Relaxed structures: P4/mbm Nb3Si2(111) on Fm-3m LaN(100)

2 cells of Nb3Si2(111) on 8 of LaN(100), with [01-1] along [011]; the film is strained by +2.1% and −2.3% in the plane and +0.3% along its normal. The learned potential PET-MAD placed the film on the substrate, for up to three pairs of terminations. DFT then relaxed up to 6 Å on each side of the interface, with the rest of the substrate held and the rest of the film rigid, and the same atoms of each slab alone.

The interface (72 La, 72 N, 60 Nb and 40 Si atoms), relaxed in r2SCAN+rVV10:
244
Lattice="-7.4812 0 0 -3.7406 -14.9624 0 0 0 50.4" pbc="T T F"
La -11.22 -14.96 7.083
La -7.479 -14.96 7.083
La -7.479 -11.219 7.083
La -3.738 -11.219 7.083
La -7.479 -7.479 7.083
La -3.738 -7.479 7.083
La -7.479 -3.738 7.083
La -3.738 -3.738 7.083
N -9.358 -13.105 7.176
N -5.617 -13.105 7.176
N -9.358 -9.364 7.176
N -5.617 -9.364 7.176
N -5.617 -5.624 7.176
N -1.877 -5.624 7.176
N -5.617 -1.883 7.176
N -1.877 -1.883 7.176
N -7.485 -14.96 9.528
N -3.744 -14.96 9.528
N -7.485 -11.219 9.528
N -3.744 -11.219 9.528
N -7.485 -7.478 9.528
N -3.744 -7.478 9.528
N -7.485 -3.738 9.528
N -3.744 -3.738 9.528
La -9.349 -13.092 9.609
La -5.608 -13.092 9.609
La -9.349 -9.351 9.609
La -5.608 -9.351 9.609
La -5.608 -5.611 9.609
La -1.867 -5.611 9.609
La -5.608 -1.87 9.609
La -1.867 -1.87 9.609
N -9.352 -13.092 12.204
N -5.611 -13.092 12.204
La -7.481 -11.222 12.204
La -3.741 -11.222 12.204
N -9.352 -9.352 12.204
N -5.611 -9.352 12.204
La -7.481 -7.481 12.204
La -3.741 -7.481 12.204
N -5.611 -5.611 12.204
N -1.87 -5.611 12.204
La -7.481 -3.741 12.204
La -3.741 -3.741 12.204
N -5.611 -1.87 12.204
N -1.87 -1.87 12.204
La -3.741 0 12.204
La 0 0 12.204
La -9.352 -13.092 14.849
La -5.611 -13.092 14.849
N -7.481 -11.222 14.849
N -3.741 -11.222 14.849
La -9.352 -9.352 14.849
La -5.611 -9.352 14.849
N -7.481 -7.481 14.849
N -3.741 -7.481 14.849
La -5.611 -5.611 14.849
La -1.87 -5.611 14.849
N -7.481 -3.741 14.849
N -3.741 -3.741 14.849
La -5.611 -1.87 14.849
La -1.87 -1.87 14.849
N -3.741 0 14.849
N 0 0 14.849
N -9.352 -13.092 17.494
N -5.611 -13.092 17.494
La -7.481 -11.222 17.494
La -3.741 -11.222 17.494
N -9.352 -9.352 17.494
N -5.611 -9.352 17.494
La -7.481 -7.481 17.494
La -3.741 -7.481 17.494
N -5.611 -5.611 17.494
N -1.87 -5.611 17.494
La -7.481 -3.741 17.494
La -3.741 -3.741 17.494
N -5.611 -1.87 17.494
N -1.87 -1.87 17.494
La -3.741 0 17.494
La 0 0 17.494
La -9.352 -13.092 20.139
La -5.611 -13.092 20.139
N -7.481 -11.222 20.139
N -3.741 -11.222 20.139
La -9.352 -9.352 20.139
La -5.611 -9.352 20.139
N -7.481 -7.481 20.139
N -3.741 -7.481 20.139
La -5.611 -5.611 20.139
La -1.87 -5.611 20.139
N -7.481 -3.741 20.139
N -3.741 -3.741 20.139
La -5.611 -1.87 20.139
La -1.87 -1.87 20.139
N -3.741 0 20.139
N 0 0 20.139
N -9.352 -13.092 22.784
N -5.611 -13.092 22.784
La -7.481 -11.222 22.784
La -3.741 -11.222 22.784
N -9.352 -9.352 22.784
N -5.611 -9.352 22.784
La -7.481 -7.481 22.784
La -3.741 -7.481 22.784
N -5.611 -5.611 22.784
N -1.87 -5.611 22.784
La -7.481 -3.741 22.784
La -3.741 -3.741 22.784
N -5.611 -1.87 22.784
N -1.87 -1.87 22.784
La -3.741 0 22.784
La 0 0 22.784
La -5.633 -5.622 25.232
N -3.847 -7.452 25.323
La -1.952 -5.652 25.333
N -3.722 -3.741 25.346
La -1.862 -1.9 25.306
La -9.312 -13.095 25.429
La -5.527 -13.062 25.381
N -7.414 -7.476 25.411
La -5.596 -1.853 25.406
N -7.361 -14.93 25.492
La -9.396 -9.379 25.456
La -5.562 -9.266 25.526
N -7.47 -3.703 25.536
N -7.6 -11.208 25.581
N -7.463 -0.019 25.563
N -3.6 -11.21 25.693
N -1.974 -5.582 27.74
N -5.534 -12.998 27.76
La -7.628 -7.272 27.813
La -3.834 -3.965 27.812
N -5.329 -1.765 27.783
La -7.162 -14.945 27.966
La -7.455 -11.345 28.016
N -5.648 -9.138 28.032
La -7.406 -0.052 28.023
La -7.627 -3.779 28.119
La -3.829 -11.329 28.229
N -9.257 -13.412 28.36
N -9.27 -9.068 28.434
N -2.121 -2.218 28.508
La -3.796 -7.337 28.683
N -5.87 -5.466 28.999
Si -5.139 -1.815 29.534
Si -6.227 -9.082 29.734
Nb -9.087 -13.877 30.359
Nb -8.898 -9.07 30.381
Nb -2.408 -2.56 30.451
Nb -6.901 -6.416 30.637
Nb -5.172 -4.088 30.745
Nb -6.868 -11.37 30.922
Nb -4.253 -10.3 30.96
Nb -7.079 -1.37 30.964
Si -9.49 -11.511 31.196
Si -7.78 -3.939 31.242
Nb -2.185 -5.615 31.632
Nb -4.056 -13.149 31.691
Si -6.803 -13.709 31.823
Si -3.29 -8.047 31.858
Si -4.738 -6.221 32
Si -1.677 -0.567 31.971
Nb -5.963 -8.558 32.426
Nb -4.189 -1.14 32.4
Si -8.058 -10.195 32.765
Si -6.183 -2.823 32.785
Nb -5.915 -11.565 33.447
Nb -3.112 -10.241 33.421
Nb -8.65 -7.752 33.396
Nb -6.739 -5.324 33.449
Nb -3.992 -4.061 33.418
Nb -6.871 -0.31 33.436
Nb -8.636 -12.765 33.474
Nb -1.265 -2.78 33.469
Si -1.836 -5.331 34.126
Si -3.729 -12.814 34.152
Nb -5.789 -14.452 34.419
Nb -3.858 -6.987 34.408
Si -5.067 -9.402 34.826
Si -6.452 -7.473 34.845
Si -3.211 -1.911 34.823
Si -4.609 -0.003 34.797
Nb -7.643 -9.89 35.29
Nb -5.772 -2.431 35.288
Si -9.691 -11.563 35.556
Si -7.82 -4.082 35.556
Nb -7.523 -12.84 36.25
Nb -4.76 -11.571 36.245
Nb -2.849 -9.101 36.248
Nb -5.652 -5.359 36.25
Nb -2.889 -4.09 36.245
Nb -0.978 -1.62 36.248
Nb -10.288 -14.11 36.252
Nb -8.417 -6.629 36.252
Si -5.355 -14.12 36.942
Si -3.485 -6.638 36.942
Nb -5.534 -8.273 37.224
Nb -3.664 -0.792 37.224
Si -6.72 -10.721 37.67
Si -8.101 -8.794 37.654
Si -4.85 -3.239 37.67
Si -6.23 -1.312 37.654
Nb -9.287 -11.24 38.098
Nb -7.417 -3.759 38.098
Si -3.853 -12.893 38.356
Si -1.983 -5.412 38.356
Nb -9.196 -14.175 39.108
Nb -6.423 -12.91 39.052
Nb -4.52 -10.443 39.101
Nb -2.603 -7.973 39.064
Nb -7.325 -6.694 39.108
Nb -4.553 -5.428 39.052
Nb -2.649 -2.962 39.101
Nb -0.733 -0.492 39.064
Si -5.183 -7.993 39.77
Si -3.313 -0.512 39.77
Nb -7.205 -9.611 40.036
Nb -5.334 -2.13 40.036
Si -8.365 -12.052 40.477
Si -9.777 -10.133 40.469
Si -6.494 -4.571 40.477
Si -7.907 -2.651 40.469
Nb -3.478 -12.58 40.873
Nb -1.607 -5.099 40.873
Si -5.542 -14.25 41.138
Si -3.671 -6.769 41.138
Nb -8.118 -14.264 41.838
Nb -4.295 -9.335 41.847
Nb -6.247 -6.782 41.838
Nb -2.425 -1.853 41.847
Nb -6.139 -11.757 41.914
Nb -4.269 -4.275 41.914
Nb -8.979 -7.985 41.951
Nb -7.109 -0.504 41.951
Nb -8.896 -10.963 42.71
Si -6.816 -9.29 42.706
Nb -7.026 -3.482 42.71
Si -4.946 -1.809 42.706
Si -10.04 -13.354 43.36
Si -3.966 -11.465 43.371
Si -8.169 -5.872 43.36
Si -2.096 -3.984 43.371
Nb -5.124 -13.843 43.491
Nb -3.254 -6.362 43.491

The strained slab of P4/mbm Nb3Si2(111) alone (60 Nb and 40 Si atoms), relaxed in r2SCAN+rVV10:
100
Lattice="-7.4812 0 0 -3.7406 -14.9624 0 0 0 26.88" pbc="T T F"
Si -6.448 -9.027 6.599
Si -4.578 -1.546 6.599
Nb -8.961 -14.102 7.506
Nb -4.314 -10.237 7.518
Nb -7.091 -6.621 7.506
Nb -2.444 -2.755 7.519
Nb -6.901 -11.382 7.634
Nb -8.814 -8.949 7.622
Nb -5.03 -3.901 7.634
Nb -6.943 -1.468 7.622
Si -9.544 -11.53 7.799
Si -7.674 -4.049 7.799
Nb -4.045 -13.134 8.471
Nb -2.174 -5.653 8.471
Si -6.685 -13.703 8.673
Si -3.436 -8.085 8.689
Si -4.815 -6.222 8.673
Si -1.566 -0.604 8.689
Nb -6.015 -8.637 9.263
Nb -4.144 -1.156 9.263
Si -8.083 -10.328 9.597
Si -6.213 -2.847 9.597
Nb -8.644 -12.852 10.239
Nb -5.887 -11.586 10.215
Nb -3.153 -10.305 10.205
Nb -8.71 -7.829 10.212
Nb -6.774 -5.371 10.239
Nb -4.016 -4.105 10.215
Nb -1.283 -2.823 10.205
Nb -6.84 -0.348 10.212
Si -3.727 -12.855 10.945
Si -1.857 -5.373 10.945
Nb -5.778 -14.506 11.195
Nb -3.908 -7.024 11.195
Si -5.064 -9.439 11.637
Si -6.468 -7.521 11.636
Si -3.194 -1.958 11.637
Si -4.598 -0.04 11.636
Nb -7.645 -9.946 12.094
Nb -5.775 -2.465 12.094
Si -9.697 -11.607 12.352
Si -7.827 -4.125 12.352
Nb -10.294 -14.154 13.048
Nb -7.529 -12.884 13.046
Nb -4.766 -11.615 13.041
Nb -2.855 -9.145 13.044
Nb -8.424 -6.673 13.048
Nb -5.659 -5.402 13.046
Nb -2.896 -4.134 13.041
Nb -0.985 -1.664 13.044
Si -5.362 -14.163 13.738
Si -3.492 -6.682 13.738
Nb -5.541 -8.317 14.02
Nb -3.671 -0.836 14.02
Si -8.107 -8.838 14.45
Si -6.237 -1.356 14.45
Si -6.727 -10.764 14.466
Si -4.856 -3.283 14.466
Nb -9.294 -11.284 14.893
Nb -7.423 -3.803 14.893
Si -3.86 -12.937 15.152
Si -1.99 -5.456 15.152
Nb -6.43 -12.954 15.847
Nb -4.56 -5.472 15.847
Nb -9.202 -14.219 15.904
Nb -4.526 -10.487 15.897
Nb -2.61 -8.017 15.86
Nb -7.332 -6.738 15.904
Nb -2.656 -3.006 15.897
Nb -0.74 -0.536 15.86
Si -5.19 -8.037 16.566
Si -3.319 -0.556 16.566
Nb -7.211 -9.655 16.832
Nb -5.341 -2.174 16.832
Si -8.371 -12.096 17.273
Si -9.783 -10.177 17.265
Si -6.501 -4.615 17.273
Si -7.913 -2.695 17.265
Nb -3.484 -12.624 17.669
Nb -1.614 -5.143 17.669
Si -5.548 -14.294 17.933
Si -3.678 -6.813 17.933
Nb -8.124 -14.308 18.634
Nb -4.301 -9.379 18.643
Nb -6.254 -6.826 18.634
Nb -2.431 -1.897 18.643
Nb -6.146 -11.801 18.709
Nb -8.986 -8.029 18.747
Nb -4.275 -4.319 18.709
Nb -7.115 -0.548 18.747
Nb -8.902 -11.007 19.505
Si -6.823 -9.334 19.502
Nb -7.032 -3.526 19.505
Si -4.953 -1.853 19.502
Si -10.046 -13.397 20.156
Si -3.973 -11.509 20.167
Si -8.176 -5.916 20.156
Si -2.102 -4.028 20.167
Nb -5.13 -13.887 20.286
Nb -3.26 -6.406 20.286

The interface (72 La, 72 N, 60 Nb and 40 Si atoms), relaxed in r2SCAN+rVV10:
244
Lattice="-7.4812 0 0 -3.7406 -14.9624 0 0 0 50.4" pbc="T T F"
La -11.22 -14.96 6.944
La -7.479 -14.96 6.944
La -7.479 -11.219 6.944
La -3.738 -11.219 6.944
La -7.479 -7.479 6.944
La -3.738 -7.479 6.944
La -7.479 -3.738 6.944
La -3.738 -3.738 6.944
N -9.358 -13.105 7.037
N -5.617 -13.105 7.037
N -9.358 -9.364 7.037
N -5.617 -9.364 7.037
N -5.617 -5.624 7.037
N -1.877 -5.624 7.037
N -5.617 -1.883 7.037
N -1.877 -1.883 7.037
N -7.485 -14.96 9.389
N -3.744 -14.96 9.389
N -7.485 -11.219 9.389
N -3.744 -11.219 9.389
N -7.485 -7.478 9.389
N -3.744 -7.478 9.389
N -7.485 -3.738 9.389
N -3.744 -3.738 9.389
La -9.349 -13.092 9.47
La -5.608 -13.092 9.47
La -9.349 -9.351 9.47
La -5.608 -9.351 9.47
La -5.608 -5.611 9.47
La -1.867 -5.611 9.47
La -5.608 -1.87 9.47
La -1.867 -1.87 9.47
N -9.352 -13.092 12.065
N -5.611 -13.092 12.065
La -7.481 -11.222 12.065
La -3.741 -11.222 12.065
N -9.352 -9.352 12.065
N -5.611 -9.352 12.065
La -7.481 -7.481 12.065
La -3.741 -7.481 12.065
N -5.611 -5.611 12.065
N -1.87 -5.611 12.065
La -7.481 -3.741 12.065
La -3.741 -3.741 12.065
N -5.611 -1.87 12.065
N -1.87 -1.87 12.065
La -3.741 0 12.065
La 0 0 12.065
La -9.352 -13.092 14.71
La -5.611 -13.092 14.71
N -7.481 -11.222 14.71
N -3.741 -11.222 14.71
La -9.352 -9.352 14.71
La -5.611 -9.352 14.71
N -7.481 -7.481 14.71
N -3.741 -7.481 14.71
La -5.611 -5.611 14.71
La -1.87 -5.611 14.71
N -7.481 -3.741 14.71
N -3.741 -3.741 14.71
La -5.611 -1.87 14.71
La -1.87 -1.87 14.71
N -3.741 0 14.71
N 0 0 14.71
N -9.352 -13.092 17.355
N -5.611 -13.092 17.355
La -7.481 -11.222 17.355
La -3.741 -11.222 17.355
N -9.352 -9.352 17.355
N -5.611 -9.352 17.355
La -7.481 -7.481 17.355
La -3.741 -7.481 17.355
N -5.611 -5.611 17.355
N -1.87 -5.611 17.355
La -7.481 -3.741 17.355
La -3.741 -3.741 17.355
N -5.611 -1.87 17.355
N -1.87 -1.87 17.355
La -3.741 0 17.355
La 0 0 17.355
La -9.352 -13.092 20
La -5.611 -13.092 20
N -7.481 -11.222 20
N -3.741 -11.222 20
La -9.352 -9.352 20
La -5.611 -9.352 20
N -7.481 -7.481 20
N -3.741 -7.481 20
La -5.611 -5.611 20
La -1.87 -5.611 20
N -7.481 -3.741 20
N -3.741 -3.741 20
La -5.611 -1.87 20
La -1.87 -1.87 20
N -3.741 0 20
N 0 0 20
N -9.352 -13.092 22.645
N -5.611 -13.092 22.645
La -7.481 -11.222 22.645
La -3.741 -11.222 22.645
N -9.352 -9.352 22.645
N -5.611 -9.352 22.645
La -7.481 -7.481 22.645
La -3.741 -7.481 22.645
N -5.611 -5.611 22.645
N -1.87 -5.611 22.645
La -7.481 -3.741 22.645
La -3.741 -3.741 22.645
N -5.611 -1.87 22.645
N -1.87 -1.87 22.645
La -3.741 0 22.645
La 0 0 22.645
La -5.57 -13.107 25.249
N -7.572 -11.147 25.246
La -9.41 -9.358 25.241
La -5.658 -5.575 25.222
La -5.54 -1.885 25.202
La -1.791 -1.86 25.189
N -3.544 -0.032 25.241
La -9.3 -12.989 25.253
La -5.745 -9.428 25.291
N -3.702 -7.434 25.29
La -1.896 -5.593 25.331
N -3.781 -14.96 25.394
N -3.681 -11.178 25.393
N -7.459 -3.804 25.356
N -3.668 -3.745 25.499
N -7.434 -7.395 25.649
N -8.948 -13.172 27.642
N -5.57 -1.957 27.558
La -7.396 -14.905 27.715
N -5.699 -9.702 27.676
La -4.102 -7.517 27.669
La -7.336 -3.663 27.95
La -7.1 -0.014 27.867
La -3.856 -11.198 27.953
La -3.735 -3.489 28.01
N -5.401 -13.244 28.121
La -7.63 -7.516 28.083
N -2.142 -5.799 28.125
La -7.591 -11.171 28.183
N -9.652 -9.282 28.362
N -5.664 -5.413 28.406
N -1.396 -1.922 28.503
Nb -5.327 -13.587 30.047
Nb -2.667 -6.094 29.987
Nb -2.543 -9.018 30.296
Si -4.965 -7.968 30.437
Nb -5.579 -5.443 30.371
Nb -1.272 -1.704 30.432
Si -3.502 -0.475 30.493
Nb -7.851 -13.012 31.091
Nb -5.584 -10.394 31.153
Nb -7.477 -7.8 31.195
Nb -3.819 -2.949 31.23
Nb -5.9 -0.465 31.175
Si -6.535 -3.066 31.347
Si -8.273 -10.479 31.477
Nb -10.472 -12.102 31.981
Nb -8.505 -4.711 31.977
Si -4.197 -14.599 32.309
Si -3.632 -5.235 32.349
Si -5.551 -12.641 32.436
Si -2.168 -7.138 32.367
Nb -4.709 -7.61 32.931
Nb -2.968 -0.1 32.934
Si -6.818 -9.286 33.127
Si -5.05 -1.828 33.139
Nb -9.408 -14.276 33.754
Nb -7.478 -11.801 33.827
Nb -4.69 -10.55 33.831
Nb -9.378 -9.259 33.815
Nb -7.463 -6.808 33.801
Nb -5.568 -4.34 33.821
Nb -2.832 -3.089 33.779
Nb -7.559 -1.8 33.807
Si -10.018 -11.813 34.487
Si -8.127 -4.337 34.468
Nb -4.583 -13.461 34.795
Nb -2.676 -5.987 34.799
Si -7.171 -13.983 35.235
Si -3.856 -8.428 35.239
Si -5.267 -6.498 35.226
Si -2.008 -0.948 35.227
Nb -6.458 -8.947 35.657
Nb -4.588 -1.465 35.657
Si -8.505 -10.583 35.94
Si -6.634 -3.102 35.94
Nb -9.102 -13.131 36.636
Nb -6.337 -11.86 36.633
Nb -3.574 -10.592 36.629
Nb -9.144 -8.121 36.632
Nb -7.231 -5.649 36.636
Nb -4.466 -4.379 36.633
Nb -1.703 -3.111 36.629
Nb -7.274 -0.64 36.632
Si -4.169 -13.14 37.326
Si -2.299 -5.659 37.326
Nb -6.219 -14.775 37.608
Nb -4.348 -7.294 37.608
Si -6.915 -7.814 38.037
Si -5.044 -0.333 38.037
Si -5.534 -9.741 38.054
Si -3.664 -2.26 38.054
Nb -8.107 -10.265 38.465
Nb -6.237 -2.784 38.465
Si -10.155 -11.917 38.732
Si -8.285 -4.436 38.732
Nb -10.763 -14.444 39.46
Nb -8.001 -13.192 39.466
Nb -5.216 -11.931 39.45
Nb -3.329 -9.451 39.458
Nb -8.892 -6.962 39.46
Nb -6.131 -5.711 39.466
Nb -3.346 -4.45 39.45
Nb -1.458 -1.97 39.458
Si -5.821 -14.451 40.169
Si -3.95 -6.969 40.169
Nb -6.006 -8.627 40.408
Nb -4.136 -1.145 40.408
Si -7.179 -11.074 40.838
Si -8.587 -9.15 40.826
Si -5.309 -3.592 40.838
Si -6.716 -1.669 40.826
Nb -9.819 -11.633 41.235
Nb -7.948 -4.152 41.235
Si -4.351 -13.272 41.853
Si -2.481 -5.791 41.853
Nb -6.97 -13.275 42.196
Nb -3.101 -8.384 42.195
Nb -5.1 -5.793 42.196
Nb -1.23 -0.903 42.195
Nb -9.594 -14.514 42.276
Nb -4.964 -10.735 42.265
Nb -7.723 -7.033 42.276
Nb -3.094 -3.254 42.265
Nb -7.721 -9.996 43.067
Si -5.611 -8.311 43.072
Nb -5.851 -2.515 43.067
Si -3.741 -0.83 43.072
Si -8.843 -12.337 43.671
Si -2.754 -10.477 43.678
Si -6.973 -4.856 43.671
Si -0.883 -2.995 43.678

The strained slab of P4/mbm Nb3Si2(111) alone (60 Nb and 40 Si atoms), relaxed in r2SCAN+rVV10:
100
Lattice="-7.4812 0 0 -3.7406 -14.9624 0 0 0 26.88" pbc="T T F"
Si -5.224 -7.984 6.682
Si -3.353 -0.502 6.681
Nb -5.032 -13.848 6.766
Nb -3.162 -6.369 6.766
Nb -7.673 -13.02 7.603
Nb -3.033 -9.145 7.617
Nb -7.66 -7.86 7.648
Nb -5.803 -5.539 7.603
Nb -1.162 -1.663 7.617
Nb -5.789 -0.378 7.648
Nb -5.647 -10.397 7.68
Nb -3.776 -2.916 7.68
Si -8.288 -10.469 7.843
Si -6.417 -2.987 7.842
Nb -10.327 -12.101 8.523
Nb -8.457 -4.62 8.523
Si -5.452 -12.632 8.929
Si -3.582 -5.151 8.929
Si -4.035 -14.532 8.97
Si -2.166 -7.051 8.969
Nb -4.753 -7.581 9.383
Nb -2.883 -0.1 9.383
Si -6.83 -9.257 9.635
Si -4.96 -1.775 9.635
Nb -9.298 -14.242 10.308
Nb -4.633 -10.514 10.304
Nb -9.371 -9.234 10.326
Nb -7.428 -6.761 10.307
Nb -2.763 -3.033 10.304
Nb -7.501 -1.753 10.326
Nb -7.397 -11.784 10.354
Nb -5.526 -4.303 10.354
Si -9.952 -11.781 11.031
Si -8.082 -4.299 11.031
Nb -4.515 -13.438 11.326
Nb -2.645 -5.957 11.325
Si -7.093 -13.951 11.752
Si -3.824 -8.389 11.754
Si -5.222 -6.47 11.752
Si -1.953 -0.907 11.754
Nb -6.404 -8.911 12.186
Nb -4.534 -1.43 12.186
Si -8.451 -10.548 12.468
Si -6.58 -3.066 12.468
Nb -9.048 -13.095 13.164
Nb -6.283 -11.825 13.162
Nb -3.52 -10.556 13.158
Nb -9.09 -8.086 13.16
Nb -7.177 -5.614 13.164
Nb -4.412 -4.343 13.162
Nb -1.649 -3.075 13.158
Nb -7.22 -0.605 13.16
Si -4.115 -13.104 13.854
Si -2.245 -5.623 13.854
Nb -6.165 -14.739 14.136
Nb -4.295 -7.258 14.136
Si -5.48 -9.705 14.583
Si -6.861 -7.778 14.566
Si -3.61 -2.224 14.583
Si -4.99 -0.297 14.566
Nb -8.053 -10.229 14.994
Nb -6.183 -2.748 14.994
Si -10.101 -11.881 15.26
Si -8.231 -4.4 15.26
Nb -10.709 -14.408 15.988
Nb -7.947 -13.157 15.994
Nb -5.162 -11.896 15.979
Nb -3.275 -9.415 15.987
Nb -8.838 -6.927 15.988
Nb -6.077 -5.675 15.994
Nb -3.292 -4.415 15.979
Nb -1.404 -1.934 15.987
Si -5.767 -14.415 16.697
Si -3.896 -6.934 16.697
Nb -5.952 -8.591 16.937
Nb -4.082 -1.109 16.937
Si -7.125 -11.038 17.367
Si -8.533 -9.114 17.354
Si -5.255 -3.557 17.367
Si -6.663 -1.633 17.354
Nb -9.764 -11.597 17.763
Nb -7.894 -4.116 17.763
Si -4.297 -13.236 18.382
Si -2.427 -5.755 18.382
Nb -6.916 -13.239 18.724
Nb -3.047 -8.349 18.723
Nb -5.046 -5.758 18.724
Nb -1.176 -0.868 18.723
Nb -9.54 -14.478 18.805
Nb -4.91 -10.7 18.793
Nb -7.669 -6.997 18.805
Nb -3.04 -3.218 18.793
Nb -7.667 -9.96 19.596
Si -5.557 -8.275 19.601
Nb -5.797 -2.479 19.596
Si -3.687 -0.794 19.601
Si -8.789 -12.301 20.199
Si -2.7 -10.441 20.207
Si -6.919 -4.82 20.199
Si -0.829 -2.96 20.207
